Relaxed structures from a DFT study of one N atom on free-standing pristine monolayer h-BN

They can include metastable forms, forms that only their symmetry keeps from distorting, and reference structures, such as a clean host or a free molecule. Many lattices were held, and may come from another functional. Learned potentials proposed many of the starting structures, and made any amorphous part.

A sheet (36 B and 37 N atoms, net moment 1 μB), relaxed in r2SCAN+rVV10:
73
Lattice="14.9898 0 0 -7.4949 12.9816 0 0 0 14" pbc="T T F"
N 13.75 0.709 6.228
N 1.246 0.719 6.977
N 3.745 0.722 6.976
N 6.245 0.722 6.999
N 8.746 0.719 7.023
N 11.248 0.71 7.022
B -0.035 1.435 6.984
B 2.487 1.44 6.971
B 4.993 1.442 6.981
B 7.495 1.44 7.007
B 9.997 1.435 7.02
B 12.511 1.431 7.011
N -0.005 2.9 6.981
N 2.496 2.885 6.966
N 4.996 2.885 6.973
N 7.498 2.883 6.998
N 10.001 2.879 7.014
N 12.503 2.884 7.007
B -1.237 3.62 6.996
B 1.244 3.606 6.976
B 3.744 3.605 6.97
B 6.245 3.606 6.986
B 8.745 3.605 7.006
B 11.25 3.605 7.012
N 3.746 5.048 6.977
N 6.246 5.048 6.988
N 8.746 5.046 7.006
N 11.245 5.046 7.013
N -1.25 5.058 7.003
N 1.247 5.052 6.985
B -2.498 5.774 7.012
B 0.002 5.775 7.001
B 2.497 5.77 6.988
B 4.995 5.77 6.987
B 7.494 5.77 6.999
B 9.994 5.769 7.011
N -2.501 7.214 7.018
N -0.002 7.215 7.015
N 2.496 7.212 7.005
N 4.995 7.212 7
N 7.494 7.211 7.004
N 9.992 7.211 7.013
B -3.75 7.935 7.016
B -1.251 7.935 7.021
B 1.247 7.933 7.018
B 3.746 7.933 7.01
B 6.244 7.936 7.005
B 8.742 7.936 7.008
N -3.751 9.376 7.013
N -1.253 9.377 7.027
N 1.244 9.375 7.032
N 3.743 9.375 7.024
N 6.244 9.377 7.011
N 8.741 9.377 7.006
B -5.001 10.096 7.004
B -2.502 10.098 7.017
B -0.003 10.096 7.03
B 2.494 10.092 7.031
B 4.993 10.1 7.019
B 7.491 10.107 7.005
N -4.998 11.539 6.992
N -2.501 11.541 7.008
N -0.004 11.539 7.029
N 2.489 11.534 7.034
N 4.981 11.535 7.021
N 7.494 11.542 7
B 3.741 12.242 7.026
B -6.246 12.26 6.988
B -3.75 12.263 6.991
B -1.252 12.261 7.012
B 1.245 12.257 7.03
B 6.234 12.293 7.007
N 13.763 0.715 7.772

A sheet (36 B and 37 N atoms, net moment 3 μB), relaxed in r2SCAN+rVV10:
73
Lattice="14.9898 0 0 -7.4949 12.9816 0 0 0 14" pbc="T T F"
N 1.248 0.721 5.558
N 3.746 0.721 5.565
N 6.245 0.721 5.565
N 8.743 0.721 5.563
N 11.241 0.721 5.562
N 13.739 0.722 5.553
B -0.001 1.443 5.558
B 2.498 1.443 5.563
B 4.995 1.443 5.565
B 7.494 1.442 5.562
B 9.992 1.442 5.561
B 12.49 1.443 5.559
N -0.001 2.885 5.563
N 2.497 2.885 5.567
N 4.995 2.885 5.564
N 7.494 2.885 5.559
N 9.992 2.885 5.558
N 12.49 2.885 5.56
B -1.25 3.606 5.564
B 1.248 3.606 5.568
B 3.746 3.606 5.568
B 6.244 3.606 5.561
B 8.743 3.606 5.557
B 11.241 3.606 5.559
N -1.25 5.048 5.569
N 1.248 5.048 5.573
N 3.746 5.048 5.571
N 6.245 5.048 5.561
N 8.743 5.048 5.556
N 11.241 5.048 5.558
B -2.5 5.77 5.565
B -0.001 5.77 5.573
B 2.497 5.77 5.574
B 4.995 5.77 5.566
B 7.494 5.77 5.558
B 9.992 5.77 5.557
N -2.5 7.212 5.568
N -0.001 7.212 5.576
N 2.497 7.212 5.576
N 4.995 7.212 5.567
N 7.494 7.212 5.558
N 9.992 7.212 5.559
B -3.749 7.933 5.565
B -1.251 7.933 5.573
B 1.248 7.933 5.577
B 3.746 7.933 5.572
B 6.244 7.933 5.562
B 8.743 7.933 5.559
N -3.749 9.376 5.567
N -1.251 9.376 5.574
N 1.248 9.376 5.576
N 3.746 9.376 5.57
N 6.244 9.376 5.56
N 8.743 9.376 5.559
B -4.998 10.097 5.563
B -2.5 10.097 5.57
B -0.001 10.097 5.575
B 2.497 10.097 5.573
B 4.995 10.097 5.563
B 7.494 10.096 5.557
N -4.998 11.539 5.562
N -2.5 11.539 5.57
N -0.001 11.539 5.572
N 2.497 11.539 5.57
N 4.995 11.539 5.56
N 7.494 11.539 5.554
B -6.247 12.26 5.557
B -3.749 12.261 5.566
B -1.251 12.26 5.569
B 1.248 12.26 5.569
B 3.746 12.26 5.564
B 6.245 12.261 5.556
N 0 -0.001 8.447

A sheet (36 B and 37 N atoms, net moment 3 μB), relaxed in r2SCAN+rVV10:
73
Lattice="14.9898 0 0 -7.4949 12.9816 0 0 0 14" pbc="T T F"
N 1.248 0.721 5.53
N 3.746 0.722 5.542
N 13.739 0.721 5.543
B -0.001 1.442 5.542
B 2.497 1.443 5.54
N -0.002 2.885 5.55
N 2.497 2.885 5.549
N 8.743 9.376 5.549
B -4.998 10.097 5.546
B -2.5 10.097 5.549
B 7.493 10.097 5.547
N -4.998 11.539 5.538
N -2.5 11.539 5.545
N 7.493 11.54 5.541
B -6.247 12.26 5.536
B -3.749 12.261 5.541
B -1.251 12.261 5.55
B 6.244 12.261 5.545
N 6.244 0.721 5.553
N 8.743 0.722 5.562
N 11.241 0.722 5.562
B 4.995 1.443 5.55
B 7.493 1.443 5.561
B 9.992 1.443 5.567
B 12.49 1.443 5.559
N 4.995 2.885 5.555
N 7.493 2.885 5.566
N 9.992 2.885 5.574
N 12.49 2.885 5.569
B -1.251 3.606 5.564
B 1.248 3.606 5.553
B 3.746 3.606 5.554
B 6.244 3.606 5.562
B 8.743 3.606 5.573
B 11.241 3.606 5.575
N -1.251 5.049 5.568
N 1.248 5.049 5.559
N 3.746 5.049 5.557
N 6.244 5.049 5.564
N 8.743 5.049 5.575
N 11.241 5.049 5.576
B -2.5 5.77 5.571
B -0.002 5.77 5.563
B 2.497 5.77 5.557
B 4.995 5.77 5.56
B 7.493 5.77 5.568
B 9.992 5.77 5.574
N -2.5 7.212 5.565
N -0.001 7.212 5.559
N 2.497 7.212 5.556
N 4.995 7.212 5.557
N 7.493 7.212 5.562
N 9.992 7.212 5.566
B -3.749 7.933 5.561
B -1.251 7.933 5.559
B 1.248 7.933 5.556
B 3.746 7.933 5.554
B 6.244 7.933 5.556
B 8.743 7.933 5.559
N -3.749 9.376 5.551
N -1.251 9.376 5.553
N 1.248 9.376 5.553
N 3.746 9.376 5.552
N 6.244 9.376 5.55
B -0.002 10.097 5.552
B 2.497 10.097 5.553
B 4.995 10.097 5.55
N -0.002 11.539 5.552
N 2.497 11.539 5.554
N 4.995 11.539 5.551
B 1.248 12.261 5.556
B 3.746 12.261 5.555
N 0.018 1.432 8.47

A sheet (36 B and 37 N atoms, net moment 1 μB), relaxed in r2SCAN+rVV10:
73
Lattice="14.9898 0 0 -7.4949 12.9816 0 0 0 14" pbc="T T F"
N -1.252 9.377 6.049
N 6.247 0.723 6.087
N 8.741 0.722 6.069
B 5.008 1.448 6.148
B 7.497 1.445 6.078
B 9.99 1.444 6.106
N 7.492 2.887 6.089
N 9.989 2.886 6.112
B 6.245 3.609 6.124
B 8.743 3.607 6.095
N 6.243 5.05 6.125
N 8.74 5.05 6.097
N -1.254 5.056 6.147
N 11.238 5.051 6.111
B -2.502 5.77 6.103
B -0.005 5.771 6.144
B 4.994 5.771 6.14
B 7.493 5.77 6.11
B 9.991 5.769 6.093
N -2.501 7.213 6.066
N -0.003 7.214 6.085
N 2.495 7.213 6.112
N 4.994 7.213 6.125
N 7.492 7.213 6.121
N 9.989 7.213 6.086
B -3.749 7.929 6.074
B -1.252 7.933 6.063
B 1.246 7.934 6.085
B 3.744 7.935 6.115
B 6.242 7.934 6.137
B 8.741 7.931 6.119
N -3.749 9.373 6.082
N 1.246 9.377 6.062
N 3.745 9.377 6.111
B -4.996 10.083 6.143
B -2.5 10.095 6.072
B -0.002 10.097 6.051
B 2.495 10.098 6.085
N -2.501 11.54 6.097
N -0.003 11.54 6.05
N 2.495 11.54 6.086
B -1.248 12.262 6.075
B 1.248 12.262 6.065
B 3.743 12.263 6.145
N 3.757 0.722 6.207
N 11.233 0.721 6.15
N 4.995 2.887 6.169
N 12.482 2.889 6.249
B 3.747 3.611 6.233
B 11.241 3.606 6.154
N 3.745 5.049 6.18
N 1.246 5.051 6.201
B 2.493 5.771 6.164
N 6.243 9.376 6.176
N 8.741 9.375 6.162
B 4.992 10.1 6.161
B 7.49 10.094 6.227
N -4.994 11.529 6.205
N 4.993 11.54 6.199
B -3.743 12.257 6.175
B 12.481 1.441 6.267
B -1.254 3.615 6.266
B 1.229 3.612 6.334
N 7.494 11.537 6.348
B 6.23 12.274 6.332
N 13.706 0.716 6.408
B 2.549 1.461 6.372
N -0.014 2.916 6.408
N 2.499 2.885 6.353
B -6.237 12.206 6.37
N 1.297 0.692 6.569
B -0.066 1.48 6.748
N 0.725 1.023 7.951
